Relaxed structures from a DFT study of the etch step (*O)Si(CH3)3 + HCl(g) + H2O(g) → (*O)SiCl(CH3)2 + CH4(g) + H2O(g) (HCl replacing CH3, with H2O as the proton's relay) on α-cristobalite SiO2(101) with 2.4 OSiMe3 and 2.4 OH per nm²

They can include metastable forms and reference structures, such as a clean host or a free molecule. Learned potentials proposed many of the starting structures, and made any amorphous part.

A slab (C11ClH45O64Si36), relaxed in r2SCAN+rVV10 with the first 40 atoms held:
157
Lattice="12.8567 0 0 -2.0524 12.6918 0 0 0 27.5" pbc="T T F"
H 7.08 2.814 6
H 3.353 5.987 6
H -0.375 9.16 6
H 8.755 12.333 6
H 1.73 0.184 6.474
H 10.859 3.357 6.474
H 7.132 6.53 6.474
H 3.405 9.703 6.474
O 5.86 1.102 7.332
O 2.133 4.275 7.332
O 11.262 7.448 7.332
O 7.535 10.621 7.332
Si 6.589 2.542 7.355
Si 2.862 5.715 7.355
Si -0.866 8.888 7.355
Si 8.264 12.061 7.355
Si 2.254 0.295 7.843
O 9.267 0.518 7.773
Si 11.383 3.467 7.843
O 5.539 3.691 7.773
Si 7.656 6.64 7.843
O 1.812 6.864 7.773
Si 3.929 9.813 7.843
O 10.941 10.037 7.773
O 0 2.816 7.898
O 9.129 5.989 7.898
O 5.402 9.162 7.898
O 1.675 12.335 7.898
Si 5.232 0.017 8.345
O 2.383 1.84 8.29
Si 1.505 3.19 8.345
O 11.512 5.013 8.29
Si 10.634 6.363 8.345
O 7.785 8.186 8.29
Si 6.907 9.536 8.345
O 4.058 11.358 8.29
O 7.806 2.577 8.414
O 4.078 5.75 8.414
O 0.351 8.923 8.414
O 9.481 12.096 8.414
Si 9.102 1.72 8.834
Si 1.648 8.069 8.838
O 10.408 2.671 8.866
Si 5.379 4.891 8.85
O 6.681 5.847 8.864
O 2.957 9.015 8.865
Si 10.778 11.236 8.852
O -0.774 12.191 8.865
O 5.282 0.638 9.835
O 1.518 3.806 9.849
O 10.66 6.988 9.835
O 6.942 10.164 9.839
O 8.876 1.095 10.298
O 5.21 4.294 10.341
O 1.417 7.492 10.323
O 10.592 10.641 10.344
O 5.886 8.233 11.239
O 2.111 11.42 11.234
Si 4.834 0.198 11.32
O 0.445 1.915 11.291
O 9.593 5.093 11.288
Si 10.246 6.568 11.338
Si 6.502 9.723 11.328
Si 1.104 3.388 11.357
O 11.09 0.533 11.647
O 3.633 6.949 11.637
Si 9.599 1.142 11.735
O 7.378 3.78 11.813
Si 5.866 4.339 11.821
Si 2.138 7.537 11.764
O -0.108 10.097 11.793
Si -1.608 10.692 11.823
O 3.73 1.232 11.878
O 9.151 7.608 11.914
O 5.385 10.731 11.918
O 0.016 4.41 11.981
O 6.1 0.238 12.318
Si 12.537 0.887 12.282
O 9.716 2.658 12.274
O 2.393 3.43 12.328
Si 8.893 4.05 12.314
O 11.544 6.636 12.291
Si 5.096 7.245 12.253
O 7.761 9.788 12.334
Si 1.392 10.431 12.301
O 5.9 5.854 12.393
O 2.218 9.041 12.363
O -1.522 12.209 12.382
O 8.716 0.246 12.737
Si 3.626 2.522 12.848
O 4.979 3.404 12.788
O 1.291 6.61 12.763
O 10.34 9.803 12.819
Si 5.308 12.063 12.84
Si -0.081 5.762 12.869
Si 9.001 8.905 12.864
O 5.011 7.892 13.739
O 12.423 1.479 13.788
O 9.018 4.54 13.844
H 4.606 8.761 13.822
O 1.434 11.067 13.793
H 12.012 2.34 13.909
H 1.082 11.954 13.923
H 8.486 5.243 14.233
O 3.384 2 14.35
O -0.302 5.437 14.427
O 8.723 8.433 14.378
H 0.035 8.51 14.414
O 5.136 11.658 14.387
H 7.678 2.088 14.668
H 11.201 8.254 14.83
H 5.975 1.714 14.945
H 3.85 4.99 15.148
C -0.638 8.177 15.208
H 9.872 0.129 15.358
C 6.975 1.646 15.379
H 0.919 3.642 15.376
H 6.302 9.855 15.432
H 5.234 4.023 15.647
H 2.264 6.845 15.554
Si -0.172 6.457 15.747
Si 5.393 12.577 15.761
Si 3.172 2.698 15.851
C 4.193 4.257 15.882
Si 8.13 8.265 15.884
H 0.83 2.009 16.036
H 5.685 8.309 16.013
H -0.526 8.888 16.031
C 1.354 2.965 16.112
C 6.479 9.043 16.138
Cl 7.832 6.22 16.196
C 7.202 12.542 16.216
H 7 2.266 16.279
C 1.584 6.543 16.354
H 7.538 11.569 16.575
H 10.536 5.695 16.719
H 3.286 11.763 16.736
H 1.941 5.601 16.766
H 4.173 4.74 16.862
H 9.656 9.874 16.925
H 3.297 0.517 17.01
H 9.45 0.579 17.008
C 11.575 5.736 17.05
H 4.837 1.372 17.139
C 3.757 1.499 17.144
H 1.164 3.375 17.107
H 1.652 7.3 17.142
H 10.278 8.23 17.105
C 9.374 8.836 17.124
C 4.323 11.808 17.073
H 6.427 9.446 17.151
H 11.889 4.713 17.274
H 4.642 10.787 17.287
H 11.617 6.307 17.98
H 4.351 12.374 18.007
H 3.468 1.862 18.134
H 8.948 8.784 18.128

A slab (C11ClH45O64Si36), relaxed in r2SCAN+rVV10 with the first 40 atoms held:
157
Lattice="12.8567 0 0 -2.0524 12.6918 0 0 0 27.5" pbc="T T F"
H 7.08 2.814 6
H 3.353 5.987 6
H -0.375 9.16 6
H 8.755 12.333 6
H 1.73 0.184 6.474
H 10.859 3.357 6.474
H 7.132 6.53 6.474
H 3.405 9.703 6.474
O 5.86 1.102 7.332
O 2.133 4.275 7.332
O 11.262 7.448 7.332
O 7.535 10.621 7.332
Si 6.589 2.542 7.355
Si 2.862 5.715 7.355
Si -0.866 8.888 7.355
Si 8.264 12.061 7.355
Si 2.254 0.294 7.843
O 9.266 0.518 7.774
Si 11.383 3.467 7.843
O 5.539 3.691 7.774
Si 7.656 6.64 7.843
O 1.812 6.864 7.774
Si 3.929 9.813 7.843
O 10.942 10.037 7.774
O 0 2.816 7.898
O 9.129 5.989 7.898
O 5.402 9.162 7.898
O 1.675 12.335 7.898
Si 5.232 0.017 8.345
O 2.383 1.84 8.29
Si 1.505 3.19 8.345
O 11.512 5.013 8.29
Si 10.634 6.363 8.345
O 7.785 8.186 8.29
Si 6.907 9.536 8.345
O 4.058 11.358 8.29
O 7.806 2.577 8.414
O 4.078 5.75 8.414
O 0.351 8.923 8.414
O 9.48 12.096 8.414
Si 9.103 1.72 8.835
Si 1.647 8.069 8.838
O 10.409 2.671 8.867
Si 5.378 4.891 8.851
O 6.68 5.847 8.865
O 2.957 9.015 8.865
Si 10.778 11.236 8.853
O -0.774 12.191 8.865
O 5.287 0.638 9.835
O 1.517 3.808 9.848
O 10.661 6.988 9.835
O 6.941 10.161 9.84
O 8.878 1.097 10.3
O 5.206 4.294 10.341
O 1.413 7.492 10.321
O 10.596 10.642 10.345
O 2.13 11.415 11.235
Si 4.846 0.196 11.321
O 0.459 1.913 11.294
O 9.608 5.093 11.299
Si 10.259 6.569 11.342
O 5.903 8.231 11.257
Si 6.514 9.723 11.333
Si 1.114 3.387 11.358
O 11.098 0.539 11.642
O 3.642 6.949 11.608
Si 9.605 1.142 11.737
O 7.385 3.782 11.792
Si 5.871 4.335 11.816
Si 2.146 7.532 11.755
O -0.095 10.103 11.788
Si -1.597 10.693 11.822
O 3.739 1.226 11.881
O 9.164 7.606 11.921
O 5.396 10.73 11.925
O 0.026 4.402 11.994
O 6.114 0.24 12.318
Si 12.544 0.888 12.282
O 9.718 2.658 12.28
O 2.409 3.43 12.321
Si 8.894 4.049 12.313
O 11.562 6.638 12.286
Si 5.096 7.239 12.251
O 7.78 9.794 12.33
Si 1.406 10.428 12.299
O 5.9 5.849 12.394
O 2.227 9.034 12.361
O -1.517 12.209 12.383
O 8.729 0.243 12.741
Si 3.638 2.519 12.847
O 4.995 3.395 12.788
O 1.311 6.6 12.76
O 10.359 9.799 12.82
Si 5.319 12.062 12.845
Si -0.067 5.762 12.87
Si 9.016 8.908 12.865
O 4.976 7.872 13.74
O 12.427 1.478 13.788
O 8.995 4.529 13.848
H 4.544 8.728 13.825
O 1.45 11.06 13.793
H 12.014 2.339 13.908
H 1.103 11.948 13.924
H 8.491 5.26 14.221
O 3.39 1.999 14.347
O -0.29 5.453 14.432
O 8.734 8.439 14.379
H 0.068 8.54 14.406
O 5.143 11.66 14.392
H 7.718 2.103 14.735
H 11.238 8.266 14.829
H 6.009 1.712 14.946
H 3.93 4.956 15.204
C -0.599 8.199 15.203
H 9.889 0.113 15.361
C 6.995 1.639 15.41
H 0.957 3.672 15.389
H 2.318 6.838 15.46
H 6.294 9.831 15.474
H 5.282 3.956 15.725
Si -0.116 6.483 15.74
Si 5.411 12.565 15.772
Si 3.187 2.671 15.861
C 4.24 4.206 15.936
Si 8.169 8.286 15.897
H 0.829 2.033 16.025
H 5.724 8.238 15.967
H -0.491 8.911 16.025
C 1.375 2.976 16.117
C 6.486 8.994 16.145
C 7.221 12.52 16.219
H 6.985 2.236 16.326
Cl 7.957 6.24 16.257
C 1.66 6.566 16.289
H 7.553 11.541 16.567
H 2.017 5.63 16.713
H 3.317 11.712 16.748
H 10.625 5.723 16.777
H 3.272 0.451 16.94
H 4.202 4.676 16.922
H 9.675 9.966 16.851
H 9.475 0.548 17.018
H 4.817 1.285 17.131
C 3.737 1.423 17.122
H 1.191 3.376 17.117
C 11.669 5.783 17.085
H 1.761 7.34 17.055
H 10.317 8.341 17.113
C 9.406 8.937 17.105
C 4.352 11.783 17.085
H 6.399 9.344 17.176
H 12 4.772 17.333
H 4.695 10.771 17.305
H 11.723 6.384 17.997
H 4.366 12.352 18.017
H 3.434 1.749 18.12
H 8.983 8.931 18.111

A slab (C11ClH45O64Si36), relaxed in r2SCAN+rVV10 with the first 40 atoms held:
157
Lattice="12.8567 0 0 -2.0524 12.6918 0 0 0 27.5" pbc="T T F"
H 7.08 2.814 6
H 3.353 5.987 6
H -0.375 9.16 6
H 8.755 12.333 6
H 1.73 0.184 6.474
H 10.859 3.357 6.474
H 7.132 6.53 6.474
H 3.405 9.703 6.474
O 5.86 1.102 7.332
O 2.133 4.275 7.332
O 11.262 7.448 7.332
O 7.535 10.621 7.332
Si 6.589 2.542 7.355
Si 2.862 5.715 7.355
Si -0.866 8.888 7.355
Si 8.264 12.061 7.355
Si 2.254 0.295 7.843
O 9.267 0.518 7.773
Si 11.383 3.467 7.843
O 5.539 3.691 7.773
Si 7.656 6.64 7.843
O 1.812 6.864 7.773
Si 3.929 9.813 7.843
O 10.941 10.037 7.773
O 0 2.816 7.898
O 9.129 5.989 7.898
O 5.402 9.162 7.898
O 1.675 12.335 7.898
Si 5.232 0.017 8.345
O 2.383 1.84 8.29
Si 1.505 3.19 8.345
O 11.512 5.013 8.29
Si 10.634 6.363 8.345
O 7.785 8.186 8.29
Si 6.907 9.536 8.345
O 4.058 11.358 8.29
O 7.806 2.577 8.414
O 4.078 5.75 8.414
O 0.351 8.923 8.414
O 9.481 12.096 8.414
Si 9.104 1.724 8.834
Si 5.375 4.89 8.845
Si 1.649 8.068 8.841
O 10.41 2.672 8.865
O 6.68 5.845 8.867
O 2.957 9.016 8.865
Si 10.779 11.236 8.853
O -0.774 12.191 8.865
O 5.287 0.637 9.834
O 1.528 3.808 9.846
O 10.683 7.001 9.828
O 6.911 10.142 9.854
O 8.885 1.13 10.311
O 5.175 4.277 10.324
O 1.439 7.48 10.326
O 10.59 10.64 10.343
O 9.601 5.071 11.205
O 2.154 11.4 11.24
Si 4.857 0.186 11.322
O 0.503 1.884 11.283
Si 10.255 6.546 11.314
O 5.876 8.241 11.326
Si 1.133 3.37 11.351
Si 6.508 9.726 11.365
O 11.107 0.585 11.638
Si 9.612 1.174 11.747
O 7.376 3.74 11.707
O 3.641 6.923 11.679
Si 5.865 4.302 11.784
Si 2.146 7.518 11.777
O -0.089 10.109 11.765
Si -1.598 10.675 11.818
O 3.736 1.206 11.879
O 9.147 7.568 11.895
O 0.028 4.373 11.977
O 5.42 10.737 12.003
Si 8.868 4.064 12.243
O 6.128 0.25 12.31
Si 12.562 0.887 12.28
O 9.705 2.686 12.327
O 2.424 3.427 12.318
O 11.534 6.585 12.292
Si 5.106 7.204 12.301
O 7.804 9.777 12.325
Si 1.409 10.421 12.298
O 5.93 5.813 12.361
O 2.214 9.022 12.373
O -1.544 12.185 12.399
O 8.745 0.263 12.739
Si 3.642 2.501 12.843
O 5.006 3.369 12.777
O 1.281 6.59 12.764
Si 9.026 8.868 12.85
O 10.38 9.743 12.804
Si -0.079 5.725 12.863
Si 5.331 12.098 12.883
O 8.872 4.697 13.739
O 12.461 1.498 13.778
O 5.042 7.709 13.835
O 1.43 11.057 13.79
H 12.078 2.373 13.889
H 8.337 5.485 13.875
H 1.105 11.955 13.913
H 4.863 8.626 14.06
O 3.386 1.982 14.341
O -0.305 5.373 14.415
O 8.754 8.354 14.353
H 0.047 8.454 14.543
O 5.155 11.807 14.451
H 7.645 2.263 14.559
H 11.186 8.188 14.837
H 5.993 1.818 14.979
H 9.97 0.594 15.138
H 3.77 4.949 15.186
C 7.022 1.817 15.339
H 6.685 6.223 15.258
C -0.679 8.089 15.276
H 0.891 3.54 15.441
Si 7.616 0.095 15.746
H 5.183 4.022 15.69
H 2.189 6.754 15.746
Si -0.247 6.348 15.77
Si 8.096 8.147 15.83
Si 3.166 2.631 15.861
C 4.133 4.223 15.918
C 9.46 0.166 16.004
H 0.839 1.879 16.032
H 8.205 5.665 16.009
C 7.431 6.434 16.029
Cl 6.472 9.41 16.02
C 1.343 2.841 16.147
H -0.621 8.761 16.135
H 7.083 2.474 16.212
H 7.838 11.877 16.202
H 10.406 5.536 16.547
C 1.466 6.404 16.487
H 3.396 0.412 16.923
H 9.678 0.807 16.864
H 4.087 4.698 16.9
H 1.806 5.443 16.867
C 11.415 5.564 16.963
H 6.918 6.363 16.991
H 9.651 9.676 16.954
H 3.691 11.784 17.02
H 4.895 1.329 17.079
C 3.81 1.408 17.101
C 9.287 8.664 17.143
H 1.152 3.205 17.16
H 11.718 4.531 17.152
H 10.146 7.995 17.189
C 4.714 12.088 17.248
H 1.481 7.117 17.317
H 5.245 11.218 17.634
H 11.38 6.083 17.924
H 6.725 0.139 18.049
H 3.517 1.709 18.11
H 8.791 8.655 18.115
